Relaxed structures from a DFT study of the coincidence interface of Cu(111) with Ti(0001)

They can include metastable forms and reference structures, such as a clean host or a free molecule. Learned potentials proposed many of the starting structures, and made any amorphous part.

A slab (Cu49Ti36), relaxed in r2SCAN with the first 9 atoms held:
85
Lattice="7.5846 4.379 0 -7.5846 4.379 0 0 0 28.2729" pbc="T T F"
Ti -0.809 1.46 22.275
Ti -3.337 2.919 22.275
Ti 1.72 2.919 22.275
Ti -5.865 4.379 22.275
Ti -0.809 4.379 22.275
Ti 4.248 4.379 22.275
Ti -3.337 5.838 22.275
Ti 1.72 5.838 22.275
Ti -0.809 7.298 22.275
Cu 0.062 1.423 6.841
Cu -1.208 3.625 6.84
Cu 1.333 3.623 6.838
Cu -2.461 1.434 6.872
Cu -3.739 3.628 6.884
Cu 3.862 3.628 6.88
Cu -4.999 5.811 6.87
Cu -2.477 5.813 6.88
Cu 0.063 5.805 6.869
Cu 2.603 5.814 6.882
Cu -1.199 7.989 6.882
Cu 1.325 7.986 6.883
Cu 0.061 2.891 8.845
Cu -1.195 0.691 8.899
Cu -4.992 2.89 8.946
Cu -2.477 2.912 8.897
Cu 2.596 2.898 8.894
Cu -6.27 5.058 8.896
Cu -3.749 5.088 8.934
Cu -1.213 5.082 8.893
Cu 1.353 5.079 8.892
Cu 3.875 5.092 8.934
Cu 0.066 7.247 8.934
Cu -2.466 7.27 8.931
Cu 1.314 2.128 10.88
Cu -1.223 2.185 10.883
Cu 0.094 4.361 10.874
Cu -3.696 2.203 11.013
Cu 2.651 4.34 10.984
Cu -5.046 4.351 11.012
Cu -2.486 4.407 10.991
Cu 5.152 4.352 10.995
Cu -1.214 6.516 10.988
Cu 1.355 6.49 11.009
Cu -3.749 6.563 10.988
Cu 0.029 8.679 10.993
Cu 0.056 2.908 12.826
Cu 0.852 0.683 13.142
Cu -1.541 1.106 13.103
Cu 2.414 2.44 13.085
Cu 1.582 4.724 13.122
Cu -0.718 5.185 13.082
Cu -2.28 3.333 13.152
Cu 4.141 3.974 13.203
Cu -2.903 5.942 13.206
Cu -1.102 7.594 13.2
Cu 1.17 7.077 13.342
Cu -4.496 4.241 13.356
Cu 3.455 6.203 13.353
Ti 0.019 2.924 15.324
Ti -2.521 1.481 15.431
Ti -2.525 4.409 15.43
Ti 2.578 4.394 15.421
Ti -5.037 5.826 15.427
Ti 0.039 5.852 15.421
Ti -2.507 7.308 15.448
Ti 0.012 8.736 15.424
Ti -5.035 2.927 15.533
Ti -0.803 1.477 17.634
Ti 1.69 2.934 17.63
Ti -0.815 4.364 17.632
Ti -3.328 2.928 17.696
Ti -5.888 4.403 17.694
Ti 4.239 4.4 17.67
Ti -3.362 5.843 17.672
Ti 1.699 5.826 17.691
Ti -0.81 7.292 17.668
Ti -2.494 1.462 20.104
Ti -5.027 2.922 20.111
Ti 0.03 2.922 20.083
Ti -7.561 4.381 20.104
Ti -2.495 4.387 20.104
Ti 2.56 4.377 20.103
Ti -5.03 5.846 20.104
Ti 0.027 5.837 20.103
Ti -2.499 7.302 20.109

A periodic cell (Cu84Ti36), relaxed in r2SCAN with the first 21 atoms held:
120
Lattice="7.5846 4.379 0 -7.5846 4.379 0 0 0 23.9018" pbc="T T T"
Cu -2.059 2.221 1.106
Cu 0.474 2.211 1.106
Cu 2.997 2.221 1.106
Cu -3.329 4.401 1.106
Cu 1.727 4.401 1.106
Cu 6.783 4.401 1.106
Cu -2.054 6.59 1.106
Cu 0.469 6.6 1.106
Cu 3.003 6.59 1.106
Cu -5.852 4.404 1.314
Cu -0.795 4.404 1.314
Cu 4.261 4.404 1.314
Ti -0.795 1.484 22.761
Ti -3.324 2.944 22.762
Ti 1.733 2.944 22.762
Ti -5.852 4.404 22.778
Ti -0.795 4.404 22.778
Ti 4.261 4.404 22.778
Ti -3.324 5.863 22.761
Ti 1.733 5.863 22.761
Ti -0.795 7.323 22.762
Cu -0.795 1.484 3.229
Cu -3.324 5.863 3.229
Cu 1.733 5.863 3.229
Cu 1.733 1.503 3.27
Cu -4.571 3.664 3.27
Cu -2.076 3.665 3.27
Cu 0.485 3.664 3.27
Cu 2.98 3.665 3.27
Cu 5.541 3.664 3.27
Cu -0.795 5.882 3.27
Cu 4.261 5.882 3.27
Cu 0.452 8.044 3.27
Cu 0.467 0.756 5.318
Cu -3.324 2.944 5.337
Cu -0.795 2.942 5.318
Cu 1.733 2.944 5.337
Cu 4.261 2.942 5.318
Cu -4.586 5.135 5.318
Cu -2.061 5.135 5.318
Cu 0.471 5.135 5.318
Cu 2.995 5.135 5.318
Cu 5.527 5.135 5.318
Cu -0.795 7.323 5.337
Cu 1.733 7.321 5.318
Cu -2.058 2.213 7.386
Cu 0.466 2.213 7.386
Cu 2.999 2.213 7.386
Cu -5.852 4.404 7.382
Cu -3.323 4.406 7.386
Cu -0.795 4.404 7.382
Cu 1.733 4.406 7.386
Cu 4.261 4.404 7.382
Cu 6.79 4.406 7.386
Cu -2.062 6.592 7.386
Cu 0.471 6.592 7.386
Cu 2.995 6.592 7.386
Cu 1.729 1.484 9.445
Cu -4.586 3.677 9.445
Cu -2.058 3.671 9.445
Cu 0.47 3.677 9.445
Cu 2.999 3.671 9.445
Cu 5.527 3.677 9.445
Cu -0.799 5.863 9.445
Cu 4.258 5.863 9.445
Cu 0.47 8.05 9.445
Cu -0.795 1.484 9.454
Cu -3.324 5.863 9.454
Cu 1.733 5.863 9.454
Cu 0.464 0.732 11.512
Cu -3.324 2.944 11.507
Cu 1.733 2.944 11.507
Cu -0.774 2.951 11.512
Cu 4.282 2.951 11.512
Cu -4.604 5.149 11.512
Cu -2.064 5.111 11.512
Cu 0.452 5.149 11.512
Cu 2.992 5.111 11.512
Cu 5.508 5.149 11.512
Cu -0.795 7.323 11.507
Cu 1.754 7.33 11.512
Cu 0.525 2.121 13.585
Cu -2.007 2.31 13.585
Cu 3.05 2.31 13.585
Cu -3.433 4.401 13.585
Cu 1.623 4.401 13.585
Cu 6.68 4.401 13.585
Cu -2.003 6.5 13.585
Cu 3.054 6.5 13.585
Cu 0.522 6.689 13.585
Cu -5.852 4.404 13.661
Cu -0.795 4.404 13.661
Cu 4.261 4.404 13.661
Ti -5.029 2.987 15.871
Ti 0.027 2.987 15.871
Ti 5.084 2.987 15.871
Ti -7.49 4.4 15.871
Ti -2.434 4.4 15.871
Ti 2.623 4.4 15.871
Ti -5.036 5.825 15.871
Ti 0.02 5.825 15.871
Ti 5.077 5.825 15.871
Ti -0.795 1.484 18.092
Ti -3.324 2.944 18.098
Ti 1.733 2.944 18.098
Ti -5.852 4.404 18.142
Ti -0.795 4.404 18.142
Ti 4.261 4.404 18.142
Ti -3.324 5.863 18.092
Ti 1.733 5.863 18.092
Ti -0.795 7.323 18.098
Ti -2.484 1.478 20.53
Ti -5.013 2.95 20.53
Ti 0.043 2.95 20.53
Ti 5.1 2.95 20.53
Ti -7.53 4.404 20.53
Ti -2.474 4.404 20.53
Ti 2.582 4.404 20.53
Ti -5.012 5.857 20.53
Ti 0.044 5.857 20.53

A periodic cell (Cu83Ti36), relaxed in r2SCAN with the first 21 atoms held:
119
Lattice="7.5846 4.379 0 -7.5846 4.379 0 0 0 23.9018" pbc="T T T"
Cu -2.059 2.221 1.106
Cu 0.474 2.211 1.106
Cu 2.997 2.221 1.106
Cu -3.329 4.401 1.106
Cu 1.727 4.401 1.106
Cu 6.783 4.401 1.106
Cu -2.054 6.59 1.106
Cu 0.469 6.6 1.106
Cu 3.002 6.59 1.106
Cu -5.852 4.404 1.314
Cu -0.795 4.404 1.314
Cu 4.261 4.404 1.314
Ti -0.795 1.485 22.761
Ti -3.324 2.944 22.762
Ti 1.733 2.944 22.762
Ti -5.852 4.404 22.778
Ti -0.795 4.404 22.778
Ti 4.261 4.404 22.778
Ti -3.324 5.864 22.761
Ti 1.733 5.864 22.761
Ti -0.795 7.323 22.762
Cu -0.825 1.539 3.238
Cu -3.354 5.919 3.237
Cu 1.703 5.918 3.24
Cu 1.704 1.552 3.272
Cu -4.598 3.717 3.288
Cu -2.106 3.718 3.279
Cu 0.459 3.716 3.287
Cu 2.951 3.72 3.28
Cu 5.516 3.716 3.286
Cu -0.825 5.93 3.273
Cu 4.232 5.93 3.275
Cu 0.424 8.097 3.28
Cu 0.414 0.852 5.331
Cu -0.851 3.038 5.336
Cu 4.208 3.041 5.336
Cu -4.638 5.234 5.334
Cu -2.118 5.231 5.331
Cu 0.417 5.23 5.335
Cu 2.941 5.232 5.338
Cu 5.474 5.23 5.335
Cu 1.681 7.417 5.341
Cu -3.377 3.038 5.357
Cu 1.68 3.04 5.353
Cu -0.845 7.415 5.352
Cu -2.14 2.349 7.414
Cu 0.388 2.353 7.404
Cu 2.921 2.36 7.409
Cu -5.924 4.545 7.407
Cu -3.406 4.546 7.412
Cu -0.878 4.541 7.403
Cu 1.653 4.548 7.414
Cu 4.184 4.548 7.412
Cu 6.716 4.542 7.404
Cu -2.137 6.733 7.403
Cu 0.398 6.727 7.414
Cu 2.918 6.732 7.426
Cu -0.899 1.661 9.471
Cu 1.632 1.676 9.467
Cu -2.172 3.848 9.47
Cu -4.688 3.859 9.5
Cu 0.36 3.858 9.472
Cu 2.897 3.87 9.48
Cu 5.429 3.861 9.47
Cu -0.899 6.04 9.468
Cu 1.635 6.045 9.509
Cu 4.153 6.048 9.508
Cu -3.426 6.057 9.474
Cu 0.38 8.228 9.463
Cu 0.345 0.947 11.508
Cu -0.934 3.162 11.528
Cu 1.621 3.198 11.531
Cu 4.141 3.198 11.542
Cu -2.193 5.323 11.516
Cu -4.719 5.383 11.543
Cu -0.904 7.551 11.515
Cu -3.467 3.163 11.6
Cu 0.333 5.364 11.56
Cu 2.867 5.375 11.617
Cu 5.39 5.37 11.569
Cu 1.631 7.543 11.583
Cu 0.361 2.408 13.484
Cu -2.156 6.779 13.495
Cu -5.997 4.675 13.633
Cu -3.542 4.689 13.631
Cu 0.346 6.931 13.632
Cu -2.219 2.553 13.683
Cu 2.881 2.575 13.662
Cu -0.929 4.637 13.668
Cu 1.533 4.721 13.686
Cu 4.083 4.737 13.714
Cu 6.565 4.677 13.66
Ti 2.738 7.053 15.146
Ti 0.099 2.881 15.861
Ti 2.691 4.233 15.912
Ti -2.409 4.3 15.881
Ti -4.917 5.664 15.872
Ti 5.21 5.69 15.914
Ti 0.105 5.756 15.884
Ti -2.435 7.26 15.873
Ti 0.19 8.603 15.871
Ti -3.342 2.853 18.006
Ti -5.741 4.224 18.036
Ti 1.829 5.838 18.003
Ti -0.695 1.414 18.105
Ti 1.756 2.835 18.109
Ti -0.722 4.282 18.126
Ti -3.253 5.817 18.122
Ti -0.78 7.248 18.126
Ti 4.332 4.291 18.172
Ti -2.462 1.45 20.52
Ti -4.989 2.913 20.469
Ti -7.495 4.372 20.524
Ti -2.45 4.364 20.523
Ti 2.6 4.373 20.521
Ti -5 5.813 20.523
Ti 0.068 5.817 20.522
Ti -2.466 7.298 20.547
Ti 0.061 2.923 20.552

A periodic cell (Cu83Ti36), relaxed in r2SCAN with the first 21 atoms held:
119
Lattice="7.5846 4.379 0 -7.5846 4.379 0 0 0 23.9018" pbc="T T T"
Cu -2.059 2.221 1.106
Cu 0.474 2.211 1.106
Cu 2.997 2.221 1.106
Cu -3.329 4.401 1.106
Cu 1.727 4.401 1.106
Cu 6.783 4.401 1.106
Cu -2.054 6.59 1.106
Cu 0.469 6.6 1.106
Cu 3.002 6.59 1.106
Cu -5.852 4.404 1.314
Cu -0.795 4.404 1.314
Cu 4.261 4.404 1.314
Ti -0.795 1.485 22.761
Ti -3.324 2.944 22.762
Ti 1.733 2.944 22.762
Ti -5.852 4.404 22.778
Ti -0.795 4.404 22.778
Ti 4.261 4.404 22.778
Ti -3.324 5.864 22.761
Ti 1.733 5.864 22.761
Ti -0.795 7.323 22.762
Cu -0.799 1.473 3.231
Cu -3.329 5.853 3.231
Cu 1.729 5.855 3.234
Cu 1.729 1.495 3.275
Cu -4.577 3.654 3.276
Cu -2.081 3.654 3.271
Cu 0.481 3.655 3.272
Cu 2.977 3.657 3.271
Cu 5.538 3.654 3.271
Cu -0.8 5.873 3.274
Cu 4.257 5.873 3.275
Cu 0.45 8.033 3.274
Cu 0.462 0.736 5.325
Cu -3.331 2.925 5.346
Cu -0.802 2.922 5.317
Cu 1.726 2.929 5.34
Cu 4.253 2.924 5.317
Cu -4.594 5.117 5.328
Cu -2.071 5.114 5.32
Cu 0.462 5.118 5.325
Cu 2.988 5.119 5.326
Cu 5.522 5.115 5.32
Cu -0.801 7.303 5.342
Cu 1.726 7.302 5.332
Cu -2.064 2.181 7.391
Cu 0.459 2.189 7.387
Cu 2.987 2.192 7.391
Cu -5.861 4.376 7.401
Cu -3.338 4.377 7.397
Cu -0.812 4.374 7.382
Cu 1.723 4.385 7.391
Cu 4.254 4.378 7.385
Cu 6.783 4.377 7.389
Cu -2.076 6.562 7.385
Cu 0.461 6.564 7.401
Cu 2.985 6.567 7.406
Cu 0.459 3.646 9.44
Cu 5.518 3.64 9.44
Cu -0.81 5.827 9.445
Cu -0.796 1.441 9.457
Cu 1.719 1.444 9.455
Cu -4.616 3.633 9.484
Cu -2.077 3.629 9.451
Cu 2.985 3.647 9.45
Cu -3.343 5.826 9.458
Cu 1.722 5.847 9.486
Cu 4.243 5.831 9.458
Cu 0.47 8.006 9.47
Cu 0.476 0.66 11.519
Cu -3.364 2.901 11.514
Cu -0.779 2.902 11.502
Cu 1.724 2.899 11.504
Cu 4.273 2.917 11.506
Cu -4.622 5.089 11.515
Cu -2.078 5.068 11.509
Cu 0.446 5.106 11.491
Cu 2.97 5.095 11.519
Cu 5.502 5.109 11.508
Cu -0.805 7.277 11.486
Cu 0.591 6.663 13.452
Cu 0.524 2.08 13.588
Cu -2.001 2.273 13.565
Cu 3.063 2.268 13.567
Cu 6.7 4.344 13.568
Cu -3.421 4.364 13.575
Cu -0.782 4.371 13.635
Cu 1.634 4.363 13.568
Cu -1.977 6.468 13.584
Cu 3.07 6.464 13.603
Cu -5.835 4.381 13.663
Cu 4.271 4.371 13.653
Ti 0.038 5.871 15.786
Ti 0.099 0.059 15.858
Ti -2.497 1.463 15.865
Ti -5.004 3.016 15.865
Ti 0.037 3.015 15.865
Ti 5.08 2.998 15.865
Ti -2.421 4.432 15.86
Ti 2.623 4.422 15.861
Ti -5.035 5.85 15.865
Ti -0.791 1.506 18.087
Ti -3.308 2.961 18.091
Ti 1.743 2.957 18.096
Ti -5.848 4.425 18.138
Ti -0.78 4.446 18.117
Ti 4.265 4.428 18.136
Ti -3.329 5.876 18.09
Ti 1.723 5.882 18.067
Ti -0.784 7.334 18.071
Ti 0.055 0.032 20.523
Ti -2.482 1.484 20.53
Ti 2.573 1.485 20.528
Ti -5.01 2.956 20.522
Ti 0.043 2.961 20.525
Ti 5.102 2.957 20.524
Ti -2.468 4.411 20.524
Ti 2.584 4.414 20.524
Ti 0.047 5.867 20.518

A periodic cell (Cu83Ti36), relaxed in r2SCAN with the first 21 atoms held:
119
Lattice="7.5846 4.379 0 -7.5846 4.379 0 0 0 23.9018" pbc="T T T"
Cu -2.06 2.22 1.106
Cu 0.474 2.21 1.106
Cu 2.996 2.22 1.106
Cu -3.33 4.4 1.106
Cu 1.726 4.4 1.106
Cu 6.783 4.4 1.106
Cu -2.055 6.589 1.106
Cu 0.468 6.599 1.106
Cu 3.002 6.589 1.106
Cu -5.852 4.403 1.314
Cu -0.796 4.403 1.314
Cu 4.26 4.403 1.314
Ti -0.796 1.484 22.761
Ti -3.324 2.943 22.762
Ti 1.732 2.943 22.762
Ti -5.852 4.403 22.778
Ti -0.796 4.403 22.778
Ti 4.26 4.403 22.778
Ti -3.324 5.863 22.761
Ti 1.732 5.863 22.761
Ti -0.796 7.322 22.762
Cu -0.796 1.484 3.232
Cu -3.324 5.863 3.232
Cu 1.732 5.862 3.232
Cu 1.734 1.502 3.272
Cu -4.572 3.663 3.275
Cu -2.077 3.664 3.275
Cu 0.483 3.663 3.272
Cu 2.98 3.665 3.272
Cu 5.541 3.665 3.272
Cu -0.797 5.881 3.272
Cu 4.26 5.882 3.275
Cu 0.453 8.042 3.272
Cu 0.468 0.754 5.32
Cu -0.797 2.94 5.326
Cu 1.732 2.943 5.336
Cu 4.261 2.944 5.32
Cu -4.585 5.134 5.326
Cu -2.064 5.134 5.326
Cu 0.468 5.133 5.32
Cu 2.994 5.135 5.326
Cu 5.527 5.136 5.326
Cu -0.796 7.322 5.336
Cu 1.733 7.319 5.326
Cu -3.324 2.943 5.35
Cu -2.059 2.212 7.404
Cu 0.468 2.209 7.387
Cu 3 2.216 7.387
Cu -5.849 4.4 7.389
Cu -3.323 4.405 7.404
Cu -0.8 4.401 7.389
Cu 1.728 4.405 7.387
Cu 4.261 4.408 7.389
Cu 6.795 4.404 7.389
Cu -2.064 6.597 7.389
Cu 0.466 6.586 7.389
Cu 2.994 6.592 7.404
Cu 1.733 1.481 9.445
Cu 0.465 3.674 9.445
Cu 2.998 3.676 9.445
Cu 5.528 3.687 9.448
Cu -0.81 5.858 9.448
Cu 0.479 8.042 9.448
Cu -0.798 1.485 9.462
Cu -4.569 3.671 9.475
Cu -2.072 3.657 9.475
Cu -3.324 5.86 9.462
Cu 1.734 5.864 9.462
Cu 4.253 5.881 9.475
Cu 0.463 0.728 11.508
Cu -0.78 2.949 11.505
Cu 1.732 2.943 11.506
Cu 4.286 2.952 11.508
Cu -4.601 5.144 11.505
Cu -2.08 5.082 11.509
Cu 2.993 5.116 11.505
Cu 0.448 5.151 11.508
Cu 5.49 5.176 11.509
Cu -0.796 7.322 11.504
Cu 1.786 7.331 11.509
Cu -2.034 2.311 13.538
Cu -3.422 4.377 13.538
Cu 3.068 6.521 13.538
Cu 0.513 2.121 13.577
Cu 3.053 2.299 13.577
Cu -5.842 4.41 13.644
Cu -0.795 4.391 13.644
Cu 1.63 4.41 13.577
Cu 4.249 4.409 13.644
Cu 6.666 4.404 13.574
Cu -2 6.486 13.574
Cu 0.53 6.698 13.574
Ti -2.502 1.45 15.837
Ti -5.029 2.978 15.837
Ti -2.442 4.403 15.837
Ti 0.033 2.995 15.865
Ti 5.091 2.994 15.861
Ti -7.488 4.388 15.861
Ti 2.626 4.389 15.865
Ti -5.047 5.825 15.865
Ti 0.009 5.827 15.861
Ti -0.795 1.481 18.075
Ti -3.324 2.943 18.074
Ti 1.732 2.943 18.098
Ti -5.849 4.397 18.133
Ti -0.803 4.403 18.133
Ti 4.264 4.409 18.133
Ti -3.323 5.865 18.075
Ti 1.729 5.863 18.075
Ti -0.796 7.322 18.099
Ti -2.483 1.479 20.521
Ti -5.013 2.947 20.521
Ti 0.041 2.949 20.526
Ti 5.097 2.948 20.525
Ti -7.531 4.406 20.525
Ti -2.477 4.404 20.521
Ti 2.583 4.406 20.526
Ti -5.011 5.855 20.526
Ti 0.045 5.855 20.525

A periodic cell (Cu85Ti36), relaxed in r2SCAN with the first 21 atoms held:
121
Lattice="7.5846 4.379 0 -7.5846 4.379 0 0 0 23.9018" pbc="T T T"
Cu -2.059 2.221 1.106
Cu 0.474 2.211 1.106
Cu 2.997 2.221 1.106
Cu -3.329 4.401 1.106
Cu 1.727 4.401 1.106
Cu 6.783 4.401 1.106
Cu -2.054 6.59 1.106
Cu 0.469 6.6 1.106
Cu 3.003 6.59 1.106
Cu -5.852 4.404 1.314
Cu -0.795 4.404 1.314
Cu 4.261 4.404 1.314
Ti -0.795 1.485 22.761
Ti -3.324 2.944 22.762
Ti 1.733 2.944 22.762
Ti -5.852 4.404 22.778
Ti -0.795 4.404 22.778
Ti 4.261 4.404 22.778
Ti -3.324 5.864 22.761
Ti 1.733 5.864 22.761
Ti -0.795 7.323 22.762
Cu -0.795 1.485 3.217
Cu -3.324 5.864 3.215
Cu 1.733 5.864 3.219
Cu 1.733 1.506 3.259
Cu -4.572 3.664 3.259
Cu -2.078 3.664 3.259
Cu 0.486 3.665 3.259
Cu 2.98 3.666 3.259
Cu 5.543 3.663 3.259
Cu -0.794 5.883 3.259
Cu 4.261 5.883 3.259
Cu 0.452 8.043 3.259
Cu 0.467 0.756 5.295
Cu -3.327 2.944 5.317
Cu -0.796 2.942 5.295
Cu 1.734 2.948 5.317
Cu 4.263 2.942 5.295
Cu -4.587 5.137 5.295
Cu -2.063 5.133 5.295
Cu 0.472 5.135 5.302
Cu 2.994 5.136 5.302
Cu 5.527 5.135 5.295
Cu -0.793 7.32 5.317
Cu 1.732 7.32 5.302
Cu -2.061 2.215 7.35
Cu 0.47 2.216 7.35
Cu 6.79 4.402 7.35
Cu 3.003 2.219 7.354
Cu -5.852 4.406 7.35
Cu -3.331 4.407 7.354
Cu -0.797 4.403 7.35
Cu 1.735 4.41 7.367
Cu 4.263 4.403 7.35
Cu -2.059 6.586 7.354
Cu 0.473 6.588 7.367
Cu 2.991 6.593 7.367
Cu -0.795 1.485 9.383
Cu 1.752 1.493 9.395
Cu -4.594 3.678 9.418
Cu -2.076 3.686 9.395
Cu 0.465 3.683 9.403
Cu 3.003 3.678 9.418
Cu 5.523 3.653 9.395
Cu -3.324 5.864 9.415
Cu -0.795 5.856 9.418
Cu 4.255 5.856 9.403
Cu 0.478 8.052 9.403
Cu 1.733 5.864 9.452
Cu 0.514 0.786 11.399
Cu -3.323 2.903 11.446
Cu -0.845 2.968 11.399
Cu 1.697 2.965 11.446
Cu 5.53 5.079 11.399
Cu -0.76 7.344 11.446
Cu 4.239 2.914 11.499
Cu -4.551 5.13 11.499
Cu 2.987 5.083 11.514
Cu -2.074 5.168 11.499
Cu 0.43 5.167 11.514
Cu 1.781 7.34 11.514
Cu -2.104 1.971 13.446
Cu 0.281 2.375 13.446
Cu 7.022 4.487 13.446
Cu 4.752 4.006 13.632
Cu -1.385 4.177 13.632
Cu -5.753 5.028 13.632
Cu 2.58 3.088 13.711
Cu -3.871 3.606 13.711
Cu -3.324 5.864 13.682
Cu -1.095 6.518 13.711
Cu 0.909 4.736 13.826
Cu 3.121 5.714 13.826
Cu 1.168 7.141 13.826
Ti -2.511 1.477 15.865
Ti 0.056 2.974 15.865
Ti -7.516 4.382 15.865
Ti -2.492 4.414 15.908
Ti -4.994 5.868 15.908
Ti -2.484 7.308 15.908
Ti -5.007 2.939 15.964
Ti 2.57 4.404 15.964
Ti 0.05 5.868 15.964
Ti -0.795 1.485 18.094
Ti -3.307 2.937 18.147
Ti 1.718 2.934 18.147
Ti -5.866 4.407 18.141
Ti -0.791 4.39 18.141
Ti 4.27 4.415 18.141
Ti -3.324 5.864 18.144
Ti -0.797 7.341 18.147
Ti 1.733 5.864 18.186
Ti -2.484 1.466 20.534
Ti -5.015 2.965 20.548
Ti 0.033 2.956 20.534
Ti 5.093 2.961 20.544
Ti -7.52 4.41 20.534
Ti -2.461 4.405 20.544
Ti 2.596 4.398 20.548
Ti -5.018 5.846 20.544
Ti 0.032 5.848 20.548

A slab (Cu84Ti36), relaxed in r2SCAN with the first 21 atoms held:
120
Lattice="7.5846 4.379 0 -7.5846 4.379 0 0 0 34.6918" pbc="T T F"
Ti -0.796 1.485 13.391
Ti -3.324 2.944 13.392
Ti 1.732 2.944 13.392
Ti -5.852 4.404 13.407
Ti -0.796 4.404 13.407
Ti 4.26 4.404 13.407
Ti -3.324 5.864 13.391
Ti 1.732 5.864 13.391
Ti -0.796 7.323 13.392
Cu -2.06 2.221 15.638
Cu 0.474 2.211 15.638
Cu 2.997 2.221 15.638
Cu -3.33 4.401 15.638
Cu 1.726 4.401 15.638
Cu 6.783 4.401 15.638
Cu -2.054 6.59 15.638
Cu 0.468 6.6 15.638
Cu 3.002 6.59 15.638
Cu -5.852 4.404 15.846
Cu -0.796 4.404 15.846
Cu 4.26 4.404 15.846
Ti 0.04 0.023 6.563
Ti -2.479 1.491 6.563
Ti 2.577 1.491 6.563
Ti -5.005 2.939 6.563
Ti 0.052 2.939 6.563
Ti -2.488 4.402 6.563
Ti 2.568 4.402 6.563
Ti 0.049 5.87 6.563
Ti -2.477 7.318 6.563
Ti -0.796 1.485 8.738
Ti -3.324 2.944 8.74
Ti 1.732 2.944 8.74
Ti -5.852 4.404 8.728
Ti -0.796 4.404 8.728
Ti 4.26 4.404 8.728
Ti -3.324 5.864 8.738
Ti 1.732 5.864 8.738
Ti -0.796 7.323 8.74
Ti -2.492 1.467 11.166
Ti -5.02 2.963 11.166
Ti 0.037 2.963 11.166
Ti 5.093 2.963 11.166
Ti -7.517 4.404 11.166
Ti -2.46 4.404 11.166
Ti 2.596 4.404 11.166
Ti -5.02 5.846 11.166
Ti 0.036 5.846 11.166
Cu -0.796 1.485 17.76
Cu 1.733 1.504 17.802
Cu -4.572 3.665 17.802
Cu -2.076 3.665 17.802
Cu 0.484 3.665 17.802
Cu 2.98 3.665 17.802
Cu 5.541 3.665 17.802
Cu -3.324 5.864 17.76
Cu -0.796 5.883 17.802
Cu 1.732 5.864 17.76
Cu 4.261 5.883 17.802
Cu 0.452 8.044 17.802
Cu 0.466 0.756 19.847
Cu -0.796 2.942 19.847
Cu 4.261 2.942 19.847
Cu -4.586 5.135 19.847
Cu -2.062 5.135 19.847
Cu 0.47 5.135 19.847
Cu 2.994 5.135 19.847
Cu 5.527 5.135 19.847
Cu 1.733 7.321 19.847
Cu -3.324 2.944 19.866
Cu 1.732 2.944 19.866
Cu -0.796 7.323 19.866
Cu -2.059 2.214 21.916
Cu 0.467 2.214 21.916
Cu 2.998 2.214 21.916
Cu -5.852 4.404 21.912
Cu -3.324 4.406 21.916
Cu -0.796 4.404 21.912
Cu 1.732 4.406 21.916
Cu 4.26 4.404 21.912
Cu 6.789 4.406 21.916
Cu -2.061 6.593 21.916
Cu 0.47 6.593 21.916
Cu 2.995 6.593 21.916
Cu -0.796 1.485 23.977
Cu 1.732 1.484 23.975
Cu -4.588 3.674 23.975
Cu -2.06 3.674 23.975
Cu 0.468 3.674 23.975
Cu 2.997 3.674 23.975
Cu 5.524 3.674 23.975
Cu -3.324 5.864 23.977
Cu -0.796 5.863 23.975
Cu 1.732 5.864 23.977
Cu 4.26 5.863 23.975
Cu 0.469 8.053 23.975
Cu 0.468 0.755 26.033
Cu -3.324 2.944 26.032
Cu -0.796 2.944 26.033
Cu 1.732 2.944 26.032
Cu 4.261 2.944 26.033
Cu -4.588 5.134 26.033
Cu -2.06 5.134 26.033
Cu 0.468 5.134 26.033
Cu 2.996 5.134 26.033
Cu 5.525 5.134 26.033
Cu -0.796 7.323 26.032
Cu 1.732 7.323 26.033
Cu -2.06 2.214 28.073
Cu 0.468 2.215 28.073
Cu 2.996 2.214 28.073
Cu -5.852 4.404 28.073
Cu -3.324 4.404 28.073
Cu -0.796 4.404 28.073
Cu 1.733 4.404 28.073
Cu 4.26 4.404 28.073
Cu 6.789 4.404 28.073
Cu -2.06 6.594 28.073
Cu 0.468 6.593 28.073
Cu 2.996 6.594 28.073
